Relaxed surfaces of KNaZnP2O7 (P21/c)

Miller indices refer to the conventional cell with roughly a = 7.5 Å, b = 7.4 Å, c = 14.8 Å, beta = 120.5°. A slab's termination, or an adsorbate's site, needn't be the most stable one. Unless it was free, the lattice is the bulk crystal's, which may come from another functional.

A (012) slab (12 K, 12 Na, 84 O, 24 P and 12 Zn atoms), relaxed in r2SCAN:
144
Lattice="7.5066 0 0 -0.2009 19.3719 0 0 0 29.8969" pbc="T T F"
K 2.556 0.338 8.136
O 3.368 11.047 8.12
O 7.321 1.359 8.201
O 5.644 6.896 8.504
K 0.565 5.812 8.563
O 2.962 13.489 8.743
O 1.032 17.592 8.806
Na 6.384 18.752 9.081
Zn 2.729 9.644 9.248
P 3.552 12.145 9.163
O 5.134 12.389 9.247
O 6.903 3.607 9.422
Na 4.872 4.6 9.371
Zn 1.401 14.219 9.416
P 7.398 2.184 9.455
O 4.204 18.414 9.649
O 1.525 2.228 9.712
O 3.752 8.145 9.732
O 0.884 9.382 9.655
O -0.057 13.088 9.652
P 5.128 7.44 9.801
O 2.42 4.582 10.085
O 3.908 2.589 10.2
P 1.068 17.18 10.243
O 6.099 8.648 10.345
P 6.056 13.158 10.313
O 5.515 14.573 10.422
O 3.031 11.627 10.509
O 1.518 15.737 10.511
P 2.521 3.157 10.561
O 6.843 1.39 10.667
P 0.151 8.59 10.745
O 5.037 6.381 10.878
O 0.596 7.161 10.885
O 7.242 17.495 10.94
O 2.105 18.114 11.068
P 3.733 18.22 11.059
Na 2.763 6.551 11.249
Na 0.818 11.507 11.318
Zn 5.966 16.126 11.446
Zn 5.091 1.685 11.453
O 6.071 12.376 11.599
O 4.228 16.957 11.774
O 4.177 0.048 11.981
O 2.158 2.899 12.021
O 0.216 9.394 12.059
K 6.741 5.235 12.455
K 4.647 10.293 12.576
K 2.961 14.527 12.75
K 0.736 0.314 12.971
O 5.494 2.656 13.107
O 6.753 15.421 13.074
O 3.18 5.609 13.295
O 2.94 8.072 13.332
O 1.271 12.321 13.437
Zn 2.518 3.85 13.65
Zn 1.121 8.745 13.652
Na 6.447 13.225 13.686
Na 4.477 18.333 13.97
P 3.445 6.857 14.131
O 5.065 6.954 14.107
O 4.332 12.579 14.342
O 0.714 4.052 14.362
O -0.046 7.392 14.43
O 1.19 16.113 14.43
P 7.072 16.181 14.362
O 6.625 17.612 14.408
P 5.09 2.386 14.554
P 1.198 11.681 14.796
O 3.737 3.028 14.915
O 1.549 10.197 14.869
O 2.171 18.418 14.898
O 5.134 0.954 14.999
O 5.757 9.174 15.028
O 3.568 16.344 14.982
P 6.108 7.691 15.101
P 2.215 16.986 15.343
O 0.68 1.76 15.489
P 0.234 3.191 15.535
O 6.115 3.259 15.467
O 7.352 11.98 15.467
O 6.591 15.32 15.535
O 2.974 6.793 15.555
O 2.241 12.418 15.79
P 3.861 12.515 15.766
Na 2.829 1.039 15.927
Na 0.859 6.147 16.211
Zn 6.185 10.627 16.245
Zn 4.788 15.522 16.247
O 6.034 7.051 16.46
O 4.366 11.3 16.565
O 4.126 13.762 16.602
O 0.552 3.951 16.823
O 1.812 16.716 16.79
K 6.569 19.058 16.926
K 4.345 4.845 17.147
K 2.659 9.079 17.321
K 0.564 14.137 17.442
O 7.09 9.978 17.838
O 5.147 16.473 17.876
O 3.129 19.324 17.916
O 3.078 2.415 18.123
O 1.234 6.996 18.298
Zn 2.215 17.687 18.444
Zn 1.34 3.246 18.451
Na 6.488 7.865 18.579
Na 4.543 12.821 18.648
P 3.573 1.152 18.838
O 5.201 1.257 18.829
O 0.064 1.877 18.957
O 6.71 12.211 19.012
O 2.269 12.991 19.019
P 7.155 10.782 19.152
O 0.463 17.982 19.23
P 4.785 16.215 19.336
O 5.788 3.635 19.386
O 4.275 7.745 19.388
O 1.79 4.798 19.475
P 1.249 6.214 19.584
O 1.206 10.724 19.552
P 6.238 2.192 19.654
O 3.398 16.783 19.697
O 4.885 14.79 19.812
P 2.177 11.932 20.096
O 3.102 0.958 20.248
O 7.363 6.284 20.245
O 6.422 9.99 20.242
O 3.554 11.227 20.165
O 5.78 17.144 20.185
P -0.092 17.187 20.442
Zn 5.904 5.153 20.481
Na 2.434 14.772 20.525
O 0.403 15.765 20.475
O 2.172 6.983 20.65
Zn 4.577 9.728 20.649
P 3.754 7.227 20.734
Na 0.922 0.619 20.816
O 6.274 1.78 21.091
O 4.344 5.883 21.154
K 6.741 13.56 21.334
O 1.661 12.476 21.393
O -0.015 18.013 21.695
O 3.938 8.325 21.777
K 4.75 19.034 21.761

A (11-2) slab (12 K, 12 Na, 84 O, 24 P and 12 Zn atoms), relaxed in r2SCAN:
144
Lattice="10.4683 0 0 -5.2295 13.7207 0 0 0 30.0856" pbc="T T F"
O 6.133 0.474 8.304
K -3.479 11.898 8.276
O 1.631 4.383 8.422
O 6.505 9.066 8.437
Na 1.887 2.066 8.828
O 4.454 11.728 8.791
K 0.897 7.904 8.91
Na -1.688 5.417 9.022
O -1.81 7.725 8.975
O 3.901 1.422 9.175
P 5.375 1.276 9.374
O 5.989 2.773 9.416
O -0.344 11.454 9.435
P -2.894 8.626 9.455
Zn 4.95 8.665 9.544
Zn 1.172 12.696 9.538
O 3.68 7.251 9.553
P 1.346 4.637 9.865
O -2.285 10.04 9.945
O 8.388 3.208 10.017
O 1.238 0.125 10.052
O 6.749 5.047 10.056
O 0.257 5.651 10.147
P 4.002 11.469 10.179
P 6.95 3.559 10.424
O 2.57 11.898 10.538
O 1.162 3.308 10.638
O 2.717 5.184 10.605
O 4.141 10.002 10.645
P -0.874 10.573 10.563
O 5.686 0.554 10.707
O 6.755 8.11 10.672
P 3.282 6.638 10.912
O -0.006 9.404 10.924
Zn -0.618 2.852 11.224
Na 3.469 0.006 11.343
O 4.959 12.2 11.267
P -4.805 13.662 11.302
Zn 6.377 6.322 11.435
O 9.761 0.934 11.544
O 2.254 7.467 11.64
O 6.572 3.253 11.845
O 4.487 6.374 11.822
Na 2.113 9.761 11.794
O -1.314 11.414 11.77
K -0.385 7.042 12.404
O -3.897 13.533 12.537
K 3.71 3.389 12.682
K 7.195 0.504 12.797
O -0.818 3.974 12.804
O 7.376 6.386 13.099
K 5.99 10.357 13.255
O 4.13 0.725 13.461
O 1.189 10.91 13.606
Zn -0.735 10.983 13.586
Na 3.572 7.556 13.698
Na 7.521 3.94 13.784
O 1.102 2.784 13.995
O 3.414 9.858 13.964
Zn 0.998 0.857 14.133
P -0.016 3.82 14.098
O -1.477 9.25 14.094
O 0.751 5.25 14.21
O 5.709 7.818 14.434
P 6.771 6.762 14.462
P 2.348 10.72 14.582
O 3.217 5.315 14.689
P 3.819 0.11 14.787
O 6.624 2.153 14.819
O 2.892 12.242 14.752
O 9.75 0.36 14.9
O -1.317 12.299 14.868
O 6.399 5.465 15.186
O 1.768 7.246 15.218
O -0.944 3.672 15.267
P 1.862 5.716 15.299
O -2.441 7.304 15.333
O 2.463 0.51 15.397
P -1.897 8.826 15.504
P 4.148 12.784 15.624
O 5.21 11.728 15.652
O 4.93 0.576 15.875
P 5.696 2.005 15.988
Zn 4.683 4.968 15.952
O 1.928 10.296 15.992
O 4.578 3.042 16.09
O -2.963 9.688 16.122
Na 8.628 1.885 16.302
Na -3.121 11.99 16.387
O -0.739 8.636 16.479
Zn 1.186 8.562 16.499
O 1.551 5.1 16.625
K 4.929 9.189 16.831
O 3.543 13.16 16.987
O 6.499 1.852 17.281
K -1.514 5.321 17.288
K 1.97 2.436 17.404
O 4.348 6.012 17.549
K 0.835 12.504 17.682
O -0.892 2.572 18.24
O 1.765 8.131 18.315
Na -1.663 9.785 18.292
O -4.036 13.172 18.263
O -1.804 12.079 18.446
O 6.388 4.891 18.542
Na 2.211 5.819 18.743
Zn 4.542 13.224 18.651
P 5.256 5.884 18.783
O 5.96 7.345 18.818
Zn 6.298 2.973 18.862
O 0.457 10.141 19.161
P -2.831 12.908 19.173
O 4.518 2.517 19.448
O -0.006 5.271 19.378
O 6.778 9.544 19.44
O 4.164 11.435 19.414
O 2.963 0.641 19.48
O -2.119 7.648 19.547
P 1.325 8.973 19.522
P 9.198 2.266 19.662
O 5.424 0.174 19.938
P 6.917 8.077 19.906
O 9.399 0.778 20.029
O 4.442 5.7 20.034
O 7.76 2.617 20.069
O 2.736 9.505 20.141
P 4.334 1.188 20.22
Zn -0.721 6.849 20.548
Zn 5.969 10.881 20.542
O -3.229 12.295 20.532
P 3.345 10.92 20.63
O -0.308 3.052 20.67
P 0.305 4.549 20.712
O 0.794 8.091 20.65
O 1.78 4.403 20.91
Na 7.369 0.408 21.063
O 2.261 11.821 21.111
K -0.446 11.642 21.176
Na 3.794 3.759 21.258
O 6.465 7.818 21.294
O 4.414 10.48 21.648
O 4.05 1.442 21.663
O -0.453 5.351 21.781
K 3.93 7.647 21.809

A (001) slab (4 K, 4 Na, 28 O, 8 P and 4 Zn atoms), relaxed in r2SCAN with the first 20 atoms held:
48
Lattice="7.2963 0 0 0 7.5066 0 0 0 27.624" pbc="T T F"
O 5.559 0.632 11.457
O 0.174 3.183 11.542
O 1.322 0.177 11.881
O 2.627 3.225 12.245
Zn 7.146 1.391 12.261
Na 3.479 1.075 12.38
K 5.134 4.654 12.475
P 1.561 6.328 12.554
O 2.931 6.269 13.157
O 0.412 5.935 13.474
O 6.885 1.772 14.15
O 4.365 1.438 14.467
P 5.736 1.38 15.07
K 2.162 3.053 15.149
Na 3.817 6.632 15.244
O 4.669 4.483 15.379
Zn 0.151 6.317 15.363
O 5.975 0.024 15.743
O 7.122 4.525 16.082
O 1.737 7.076 16.167
O 3.93 5.212 8.042
O 6.544 5.078 8.147
K 1.546 6.41 8.668
P 5.2 5.085 8.814
Na 7.118 2.929 8.905
O 6.525 0.764 9.099
O 3.985 0.875 9.532
Zn 3.661 2.734 9.488
O 1.915 3.391 9.794
O 5.141 3.826 9.765
P 5.381 0.327 9.957
O 5.218 6.25 9.98
P 1.579 3.69 11.275
O 1.493 5.301 11.292
O 5.804 2.407 16.332
P 5.717 4.017 16.349
O 2.079 1.458 17.644
P 1.915 7.38 17.667
O 5.381 4.317 17.83
O 2.156 3.881 17.859
Zn 3.635 4.973 18.136
O 3.311 6.832 18.092
O 0.772 6.943 18.525
Na 0.178 4.778 18.719
P 2.096 2.623 18.81
K 5.75 1.297 18.956
O 0.753 2.629 19.477
O 3.366 2.495 19.582

A (012) slab (12 K, 12 Na, 84 O, 24 P and 12 Zn atoms), relaxed in r2SCAN with the first 56 atoms held:
144
Lattice="7.5066 0 0 -0.2009 19.3719 0 0 0 30.0155" pbc="T T F"
O 2.081 2.835 12.083
O 0.431 9.446 12.091
K 6.706 5.256 12.193
K 4.453 10.435 12.579
K 2.852 14.433 12.638
K 0.801 0.24 13.023
O 5.425 2.661 13.134
O 6.875 15.422 13.126
O 3.222 5.606 13.24
O 2.982 8.061 13.412
O 1.238 12.325 13.573
Zn 2.463 3.882 13.678
Zn 1.19 8.779 13.74
Na 6.431 13.249 13.799
Na 4.527 18.303 14.04
P 3.489 6.813 14.138
O 5.103 6.916 14.098
O 0.671 4.11 14.433
O -0.024 7.42 14.422
P 7.141 16.15 14.444
O 4.282 12.695 14.46
O 1.249 16.096 14.54
O 6.677 17.572 14.499
P 5.033 2.4 14.582
O 3.677 3.023 14.933
P 1.179 11.689 14.929
O 5.091 0.971 15.03
O 5.734 9.153 15.023
O 1.572 10.219 14.992
O 2.214 18.401 14.986
P 6.127 7.683 15.087
O 3.629 16.349 15.083
P 2.273 16.972 15.433
O 0.629 1.8 15.516
O 6.057 3.276 15.475
P 0.164 3.222 15.572
O 3.024 6.677 15.555
O 7.33 11.952 15.593
O 6.635 15.262 15.582
O 2.203 12.456 15.917
P 3.817 12.558 15.877
Na 2.778 1.069 15.976
Na 0.875 6.123 16.217
Zn 6.116 10.593 16.275
Zn 4.843 15.49 16.338
O 6.068 7.047 16.442
O 4.324 11.31 16.603
O 4.084 13.766 16.776
O 0.431 3.95 16.89
O 1.88 16.711 16.882
K 6.505 19.132 16.992
K 4.453 4.939 17.377
K 2.852 8.937 17.437
K 0.6 14.116 17.822
O 6.875 9.926 17.925
O 5.224 16.536 17.933
O 3.168 11.238 8.25
K 4.135 15.953 8.203
O 6.958 1.693 8.317
O 5.776 7.417 8.389
K 0.44 5.772 8.623
O 2.92 13.712 8.7
O 1.431 16.498 8.825
Zn 2.646 9.687 9.174
P 3.44 12.365 9.238
O 5.041 12.522 9.227
Na 6.346 19.031 9.182
Zn 1.261 14.413 9.302
Na 4.718 4.481 9.434
O -0.105 13.133 9.517
P 7.271 2.313 9.64
O 0.83 9.502 9.643
P 5.183 7.656 9.733
O 4.368 18.088 9.664
O 1.397 2.265 9.752
O 3.799 8.366 9.79
O 6.823 3.745 9.859
O 2.37 4.566 10.184
P 6.047 13.281 10.229
O 5.578 14.741 10.243
O 3.814 2.544 10.27
P 1.16 16.802 10.301
P 2.431 3.118 10.619
O 5.052 6.417 10.594
O 6.12 8.738 10.567
O 2.955 12.048 10.637
O 7.293 17.415 10.587
O 6.795 1.38 10.801
O 0.663 7.242 10.824
P 0.208 8.673 10.781
O 2.168 17.881 10.916
O 1.321 15.463 11.019
P 3.794 18.046 11.046
Na 2.819 6.582 11.21
Na 0.773 11.647 11.395
Zn 5 1.664 11.51
Zn 6.078 16.129 11.525
O 6.049 12.592 11.565
O 4.276 16.84 11.871
O 3.944 19.299 11.9
O 3.362 0.073 18.115
O 3.03 2.532 18.144
Zn 1.228 3.243 18.491
O 1.257 6.78 18.45
Zn 2.305 17.708 18.506
Na 6.533 7.725 18.62
Na 4.486 12.79 18.805
P 3.512 1.326 18.969
O 5.985 3.909 18.996
O 5.138 1.491 19.1
P 7.098 10.699 19.234
O 6.643 12.13 19.191
O 0.51 17.992 19.214
O 0.013 1.957 19.429
O 4.351 7.324 19.378
O 1.185 10.633 19.448
O 2.254 12.954 19.421
P 4.875 16.254 19.396
P 6.146 2.57 19.714
O 3.492 16.828 19.745
O 1.728 4.631 19.773
P 1.259 6.091 19.787
O 4.936 14.806 19.832
O 3.506 11.006 20.226
O 0.483 15.627 20.156
P 2.123 11.716 20.283
O 5.909 17.107 20.263
O 2.938 1.284 20.352
O 6.476 9.87 20.373
P 0.034 17.059 20.376
O 7.411 6.239 20.498
Na 2.588 14.891 20.581
Zn 6.044 4.959 20.713
Na 0.96 0.341 20.834
O 2.265 6.85 20.788
P 3.866 7.007 20.777
Zn 4.66 9.685 20.842
O 5.875 2.873 21.191
O 4.386 5.66 21.315
K 6.865 13.6 21.392
O 1.53 11.954 21.627
O 0.348 17.679 21.698
K 3.17 3.419 21.813
O 4.137 8.134 21.766

A (11-2) slab (12 K, 12 Na, 84 O, 24 P and 12 Zn atoms), relaxed in r2SCAN:
144
Lattice="10.4683 0 0 -5.2295 13.7207 0 0 0 30.1847" pbc="T T F"
O 4.69 1.478 8.073
O 1.852 4.15 8.409
K 8.943 1.106 8.561
O 6.524 9.192 8.586
Na 2.522 1.972 8.903
Na -1.619 5.642 9.019
K 0.94 8.125 9.027
O 3.261 12.261 9.074
O -1.822 7.87 9.236
P 5.307 1.683 9.407
O 6.072 3.132 9.375
O -0.089 11.283 9.49
O 3.745 7.355 9.608
P -2.901 8.818 9.643
Zn 4.932 8.84 9.59
O 6.506 0.722 9.723
Zn 1.26 12.576 9.692
P 1.487 4.594 9.783
O 8.496 3.356 9.947
O 0.423 5.669 9.9
O 1.143 0.32 9.971
O -2.243 10.213 10.113
O 6.974 5.27 10.24
P 7.079 3.75 10.447
O 3.846 10.165 10.445
P 3.582 11.67 10.442
O 2.842 5.201 10.518
O 4.321 1.709 10.555
O 1.228 3.376 10.703
P -0.785 10.598 10.676
P 3.331 6.658 10.917
O 6.708 8.369 10.877
O 4.918 12.28 11.066
P 0.332 0.052 11.2
O -0.061 9.374 11.155
Zn -0.559 2.972 11.259
O 9.623 1.013 11.404
O 2.391 11.973 11.355
Na -1.944 13.696 11.485
Zn 6.415 6.542 11.556
O 2.254 7.412 11.657
O 6.752 3.281 11.832
O -1.07 11.598 11.809
O 4.518 6.402 11.857
Na 2.06 9.666 11.991
K -0.388 6.95 12.35
O -4.04 13.611 12.463
K 3.666 3.357 12.58
K 6.97 0.644 12.68
O -0.816 4.044 12.85
O 7.398 6.401 13.223
K 6.034 10.319 13.276
O 4.14 0.701 13.499
Zn -0.732 10.984 13.647
Na 3.611 7.511 13.75
Na 7.526 3.969 13.856
O 3.473 9.826 13.927
O 1.115 10.586 13.921
O 1.081 2.759 13.957
O -1.82 9.402 14.033
Zn 0.932 0.841 14.148
P 0.006 3.826 14.128
O 0.812 5.229 14.248
P 6.821 6.783 14.597
O 5.715 7.795 14.567
P 2.423 10.588 14.692
P 3.79 0.108 14.827
O 9.654 0.338 14.836
O 3.266 5.316 14.799
O 2.841 12.158 14.765
O 6.584 2.162 14.875
O -1.336 12.303 14.928
O -0.904 3.663 15.31
O 6.495 5.487 15.349
O 1.787 7.243 15.257
O 2.414 0.509 15.386
P 1.89 5.717 15.358
O -2.39 7.388 15.42
P -1.972 8.957 15.493
O 5.204 11.751 15.618
P 4.098 12.763 15.588
O 4.868 0.596 15.937
Zn 4.749 4.984 16.037
P 5.675 1.999 16.057
O 4.599 3.066 16.228
O 2.271 10.144 16.151
Na 8.623 1.856 16.328
O -0.664 8.96 16.264
O -3.023 9.72 16.257
Na -3.16 12.035 16.434
Zn 1.183 8.561 16.538
O 1.54 5.124 16.685
K 4.885 9.227 16.909
O 3.521 13.144 16.961
O 6.496 1.781 17.335
K -1.29 5.181 17.504
K 2.014 2.468 17.605
O 4.491 5.935 17.722
K 0.838 12.596 17.835
Na -1.609 9.88 18.194
O -4.067 13.143 18.327
O 9.397 2.544 18.353
O 1.521 7.947 18.376
O -1.803 12.133 18.527
Zn 4.504 13.004 18.629
Na 2.395 5.85 18.7
O 6.525 4.812 18.781
O -1.941 7.572 18.829
Zn 6.239 2.853 18.926
P 5.348 5.773 18.985
O 0.512 10.171 19.029
O 6.001 7.266 19.119
O 4.211 11.176 19.307
P -2.881 12.888 19.268
O 4.453 2.45 19.482
P 1.236 8.948 19.508
O 1.36 4.116 19.629
O 2.838 0.624 19.666
P 9.069 2.075 19.738
P 7.337 7.875 19.743
O -3.395 9.381 19.74
O 9.175 0.555 19.944
O 2.693 9.333 20.072
O 7.653 2.469 20.238
O 4.538 5.505 20.214
O 5.258 0.157 20.285
P 4.193 1.231 20.402
O -0.826 5.103 20.462
Zn -0.809 6.97 20.492
P 3.352 10.728 20.542
Zn 5.987 10.705 20.595
O -3.295 12.19 20.577
O 0.54 8.263 20.694
O -0.392 2.693 20.81
P 0.373 4.142 20.778
O 2.273 11.676 20.948
O 7.658 7.285 21.111
Na 7.299 0.183 21.166
K -0.489 11.421 21.158
Na 3.158 3.853 21.282
K 7.206 4.719 21.624
O 4.395 10.354 21.599
O 3.828 1.675 21.776
O 0.991 4.347 22.112

A (012) slab (20 K, 20 Na, 140 O, 40 P and 20 Zn atoms), relaxed in r2SCAN with the first 92 atoms held:
240
Lattice="7.5066 0 0 -0.2009 19.3719 0 0 0 39.4944" pbc="T T F"
P 6.127 7.683 15.027
O 3.629 16.349 15.024
O 6.057 3.276 15.416
P 2.273 16.972 15.374
O 0.629 1.8 15.457
P 0.164 3.222 15.513
O 3.024 6.677 15.496
O 7.33 11.952 15.534
O 6.635 15.262 15.523
P 3.817 12.558 15.818
Na 2.778 1.069 15.916
O 2.203 12.456 15.858
Na 0.875 6.123 16.158
Zn 6.116 10.593 16.216
Zn 4.843 15.49 16.278
O 6.068 7.047 16.383
O 4.324 11.31 16.544
O 4.084 13.766 16.716
O 0.431 3.95 16.83
O 1.88 16.711 16.822
K 6.505 19.132 16.933
K 4.453 4.939 17.318
K 2.852 8.937 17.377
K 0.6 14.116 17.763
O 6.875 9.926 17.865
O 5.224 16.536 17.873
O 3.222 0.11 17.979
O 2.982 2.565 18.152
O 1.238 6.829 18.313
Zn 2.262 17.758 18.417
Zn 1.19 3.283 18.48
Na 6.431 7.753 18.538
O 5.103 1.42 18.837
Na 4.527 12.806 18.779
P 3.489 1.317 18.878
O 7.482 1.924 19.162
O 4.282 7.199 19.2
P 7.141 10.653 19.183
O 6.677 12.076 19.239
O 0.47 17.986 19.173
O 1.249 10.6 19.28
P 4.832 16.276 19.322
O 1.572 4.722 19.731
P 1.179 6.193 19.668
O 2.214 12.905 19.725
O 3.476 16.898 19.672
P 6.127 2.187 19.826
O 5.734 3.657 19.763
O 3.629 10.853 19.822
O 4.89 14.847 19.769
P 2.273 11.476 20.173
O 5.856 17.152 20.215
O 3.024 1.18 20.295
O 7.33 6.456 20.333
O 6.635 9.766 20.322
O 0.428 15.676 20.256
P -0.037 17.098 20.311
P 3.817 7.062 20.617
O 2.203 6.959 20.657
Na 2.577 14.945 20.715
Na 0.875 0.627 20.956
Zn 6.116 5.097 21.015
Zn 4.843 9.994 21.077
O 6.068 1.551 21.182
O 4.324 5.814 21.343
O 4.084 8.27 21.515
O 1.88 11.215 21.621
O 0.23 17.825 21.629
K 6.505 13.636 21.732
K 4.253 18.815 22.117
K 2.852 3.44 22.176
K 0.6 8.62 22.562
O 6.875 4.43 22.664
O 5.224 11.04 22.672
O 3.021 13.986 22.778
O 2.781 16.441 22.951
O 1.238 1.333 23.112
Zn 2.262 12.261 23.216
Na 6.431 2.257 23.337
Zn 0.989 17.159 23.278
Na 4.527 7.31 23.578
O 4.902 15.296 23.636
P 3.288 15.193 23.676
O 4.282 1.703 23.999
P 7.141 5.157 23.982
O 6.677 6.58 24.037
O 0.47 12.489 23.971
O 7.281 15.8 23.96
O 1.249 5.104 24.078
P 4.832 10.779 24.12
P 1.179 0.697 24.467
O 3.476 11.402 24.471
K 2.566 0.35 8.131
O 3.371 11.081 8.142
O 7.282 1.371 8.164
K 0.537 5.839 8.537
O 5.655 6.986 8.479
O 2.973 13.52 8.772
O 1.031 17.62 8.815
Na 6.378 18.76 9.072
Zn 2.713 9.669 9.242
P 3.553 12.172 9.192
O 5.136 12.403 9.29
P 7.365 2.199 9.415
O 6.867 3.621 9.383
Na 4.837 4.616 9.351
Zn 1.396 14.225 9.432
O 0.871 9.381 9.617
O 1.493 2.249 9.665
O 3.757 8.19 9.745
O -0.051 13.085 9.702
O 4.203 18.405 9.655
P 5.134 7.483 9.791
O 2.4 4.598 10.036
O 3.866 2.594 10.189
P 1.063 17.2 10.249
O 6.1 8.674 10.386
P 6.059 13.177 10.353
O 5.532 14.599 10.434
P 2.479 3.175 10.528
O 3.021 11.655 10.534
O 1.5 15.753 10.511
O 6.82 1.405 10.631
P 0.164 8.607 10.737
O 5.04 6.389 10.833
O 0.597 7.175 10.871
O 7.24 17.523 10.948
O 2.109 18.118 11.082
P 3.736 18.217 11.067
Na 2.76 6.563 11.2
Zn 5.068 1.688 11.418
Na 0.817 11.549 11.374
Zn 5.982 16.141 11.474
O 6.058 12.414 11.65
O 4.232 16.958 11.789
O 4.186 0.047 11.984
O 2.081 2.936 11.982
O 0.278 9.42 12.042
K 6.746 5.215 12.389
K 4.642 10.299 12.557
K 2.931 14.539 12.762
K 0.73 0.306 12.971
O 5.467 2.651 13.07
O 6.826 15.44 13.073
O 3.21 5.587 13.202
O 2.962 8.054 13.329
O 1.24 12.347 13.503
Zn 2.475 3.868 13.624
Zn 1.168 8.778 13.649
Na 6.438 13.26 13.755
O 5.098 6.926 14.035
Na 4.509 18.321 13.973
P 3.479 6.809 14.074
O 0.686 4.114 14.38
O -0.02 7.413 14.365
O 4.286 12.703 14.399
P 7.125 16.165 14.386
P 5.046 2.38 14.512
O 1.244 16.098 14.47
O 6.667 17.592 14.463
O 3.68 2.993 14.857
O 1.571 10.216 14.901
P 1.178 11.691 14.855
O 2.214 18.405 14.927
O 5.12 0.955 14.976
O 5.74 9.161 14.963
O 2.186 7.425 24.519
O 1.365 18.59 24.531
O 3.626 5.387 24.637
O 4.891 9.347 24.567
P 5.927 16.06 24.64
O 5.534 17.536 24.594
P 2.259 6 24.983
O 0.438 10.16 25.031
O 5.861 11.654 25.025
O 7.325 0.967 25.13
O 6.62 4.266 25.114
P -0.02 11.587 25.109
O 2.819 15.048 25.095
P 3.826 1.57 25.421
O 2.208 1.453 25.459
Na 2.596 9.431 25.522
Na 0.666 14.492 25.74
Zn 5.937 18.973 25.846
Zn 4.83 4.511 25.87
O 5.865 15.404 25.991
O 4.343 0.326 26.165
O 4.095 2.793 26.292
O 1.839 5.728 26.425
O 0.279 12.312 26.421
K 6.576 8.073 26.523
K 4.174 13.212 26.732
K 2.463 17.453 26.938
K 0.56 3.165 27.106
O 5.224 5.443 27.512
O 3.12 8.332 27.51
O 6.827 18.331 27.452
O 2.873 10.794 27.705
O 1.047 15.338 27.844
Zn 1.123 11.61 28.021
Zn 2.238 6.692 28.076
Na 6.288 16.203 28.121
Na 4.546 1.816 28.295
P 3.369 9.535 28.428
O 4.996 9.634 28.413
O 7.372 10.228 28.547
O 6.708 1.205 28.623
O 2.266 1.99 28.661
P 6.941 19.144 28.758
O 0.486 6.975 28.863
P 4.827 5.204 28.966
O 5.605 11.999 28.983
O 4.084 16.097 28.96
O 1.573 13.153 29.06
P 1.046 14.574 29.142
O 1.004 19.077 29.109
P 6.042 10.552 29.245
O 3.439 5.786 29.305
O 4.906 3.782 29.458
O 3.549 0.189 29.749
P 2.172 0.897 29.703
O 5.813 6.131 29.829
O 2.902 9.347 29.839
O 7.156 14.667 29.793
O 6.234 18.37 29.877
Na 2.468 3.764 30.143
O 0.439 4.758 30.111
P -0.06 6.181 30.079
Zn 5.709 13.527 30.062
O 1.968 15.349 30.204
P 3.551 15.58 30.302
Zn 4.392 18.082 30.252
Na 0.727 8.991 30.423
O 6.074 10.132 30.68
O 4.132 14.231 30.722
O 1.651 1.394 31.016
K 6.769 2.541 30.957
O 0.023 7.009 31.33
K 4.74 8.03 31.363
O 3.734 16.671 31.352

A (012) slab (8 K, 8 Na, 56 O, 16 P and 8 Zn atoms), relaxed in RPBE with the first 34 atoms held:
96
Lattice="7.6995 0 0 -0.4461 19.9561 0 0 0 25.3479" pbc="T T F"
O 7.004 1.447 10.785
P 0.159 8.922 10.766
O 2.994 12.503 10.777
O -0.281 17.922 10.787
O 2.137 18.423 11.107
P 3.785 18.567 11.059
Na 2.847 6.747 11.217
Na 0.78 11.932 11.441
Zn 6.161 16.567 11.513
Zn 5.165 1.64 11.558
O 6.116 12.925 11.68
O 4.322 17.309 11.805
O 4.013 19.798 11.985
O 0.387 9.68 12.107
O 2.14 2.939 12.15
K 6.839 5.417 12.286
K 4.487 10.7 12.621
K 2.767 14.892 12.727
K 0.86 0.219 13.062
O 5.56 2.697 13.197
O 6.867 15.912 13.241
O 3.24 5.794 13.363
O 2.931 8.283 13.543
O 1.137 12.667 13.668
Zn 2.535 3.996 13.789
Zn 1.092 9.025 13.834
Na 6.473 13.66 13.907
Na 4.407 18.845 14.131
O 5.116 7.169 14.24
P 3.468 7.025 14.289
O 0.695 4.189 14.563
O -0.165 7.67 14.561
O 4.259 13.089 14.571
P 7.095 16.67 14.582
K 2.879 0.372 8.215
O 7.414 1.397 8.254
O 5.874 7.574 8.31
O 3.276 11.457 8.408
K 0.426 5.97 8.524
O 2.96 13.961 8.626
O 1.13 18.111 8.709
Na 6.46 19.204 9.013
Zn 2.688 9.849 9.179
P 3.505 12.688 9.329
O 5.128 12.837 9.308
Zn 1.271 14.539 9.259
Na 4.873 4.567 9.429
P 7.52 2.228 9.526
O 7.016 3.677 9.47
O 0.81 9.76 9.619
O -0.165 13.353 9.62
O 4.246 18.775 9.628
P 5.302 7.816 9.686
O 1.495 2.27 9.768
O 3.87 8.476 9.763
P 1.089 17.589 10.131
O 2.455 4.63 10.171
O 3.901 2.556 10.299
P 6.151 13.609 10.319
O 5.758 15.094 10.302
O 1.469 16.102 10.353
O 6.236 8.962 10.515
O 5.217 6.559 10.57
P 2.508 3.182 10.665
O 0.63 7.468 10.796
O 6.623 18.124 14.551
P 5.192 2.454 14.683
O 1.017 16.63 14.833
O 2.036 19.033 14.777
O 3.798 3.08 15.049
O 5.784 9.49 14.995
O 1.495 10.498 15.046
P 1.102 11.983 15.029
O 5.244 1.006 15.177
P 6.164 8.003 15.217
O 6.204 3.366 15.579
O 3.384 17.116 15.585
O 3.007 6.817 15.72
O 7.419 12.239 15.728
O 6.443 15.832 15.729
P 1.951 17.776 15.662
P 0.18 3.408 15.822
Na 2.827 1.069 15.919
O 0.684 1.959 15.877
O 2.125 12.755 16.04
P 3.749 12.904 16.019
Zn 5.983 11.053 16.089
Zn 4.565 15.743 16.169
Na 0.793 6.388 16.335
O 6.124 7.481 16.639
O 4.294 11.631 16.722
K 6.827 19.622 16.823
O 3.978 14.135 16.94
O 1.379 18.018 17.038
O 0.286 4.239 17.094
K 4.82 5.264 17.133
